Relaxed point defects in Zr8O2N3 (C2/m)

Each is one defect in a periodic cell, named by the atoms that it adds and removes. Nearby atoms may have rearranged, and its site needn't be the most stable one. Unless it was free, the lattice is the bulk crystal's, which may come from another functional.

One N vacancy (N17O12Zr48), relaxed in r2SCAN:
77
Lattice="-10.4878 0 -0.0031 5.2439 9.8045 0.0016 0.1436 0 -11.2508" pbc="T T T"
O -2.49 0 -11.223
O -7.811 3.267 -11.24
O -2.567 6.538 -11.238
Zr -9.05 1.612 -10.254
Zr -3.794 1.669 -10.314
Zr -3.808 4.872 -10.299
Zr 1.436 4.933 -10.297
Zr 1.45 8.135 -10.313
Zr -3.806 8.193 -10.252
Zr -6.374 0 -9.383
Zr -1.16 0 -9.363
Zr -6.396 3.267 -9.408
Zr -1.135 3.257 -9.382
Zr -6.379 6.548 -9.384
Zr -1.152 6.538 -9.406
N -5.131 1.65 -8.452
N 0.113 8.155 -8.45
N 0.102 1.631 -8.405
N -5.134 4.875 -8.44
N 0.11 4.929 -8.438
N -5.142 8.174 -8.406
Zr -9.138 0 -7.478
Zr -3.865 0 -7.518
Zr -3.875 3.263 -7.471
Zr 1.368 3.277 -7.496
Zr -3.876 6.527 -7.497
Zr 1.369 6.541 -7.47
Zr -1.214 1.6 -6.573
Zr -6.457 1.662 -6.584
Zr -6.462 4.86 -6.581
Zr -1.218 4.945 -6.58
Zr -1.213 8.143 -6.582
Zr 4.029 8.205 -6.571
O -7.703 0 -5.666
O -2.46 3.268 -5.662
O 2.784 6.537 -5.66
O -2.642 0 -5.588
N 0.072 0 -5.625
O -7.884 3.268 -5.592
N -5.172 3.262 -5.627
O -2.64 6.537 -5.59
N 0.072 6.543 -5.625
Zr -9.13 1.6 -4.681
Zr -3.887 1.662 -4.67
Zr -3.882 4.86 -4.672
Zr 1.361 4.945 -4.671
Zr 1.357 8.143 -4.669
Zr -3.886 8.205 -4.679
Zr -1.206 0 -3.776
Zr -6.469 3.263 -3.782
Zr -1.224 3.277 -3.755
Zr -6.468 6.527 -3.757
Zr -1.226 6.541 -3.781
Zr -6.479 0 -3.736
N 0.041 1.631 -2.846
N -5.213 1.65 -2.802
N -5.21 4.875 -2.814
N 0.033 4.929 -2.812
N -5.203 8.174 -2.848
N 0.03 8.155 -2.801
Zr -9.184 0 -1.891
Zr -3.97 0 -1.871
Zr 1.279 3.257 -1.869
Zr -3.965 6.548 -1.87
Zr -3.948 3.267 -1.846
Zr 1.296 6.538 -1.844
Zr -1.294 1.612 -1
Zr -6.536 4.872 -0.955
Zr -1.292 4.933 -0.954
Zr 3.95 8.193 -0.998
Zr -6.55 1.669 -0.94
Zr -1.307 8.135 -0.938
O -7.854 0 -0.03
N -5.244 3.268 -0.002
O -2.533 3.267 -0.014
N 0 6.536 0
O 2.711 6.538 -0.012
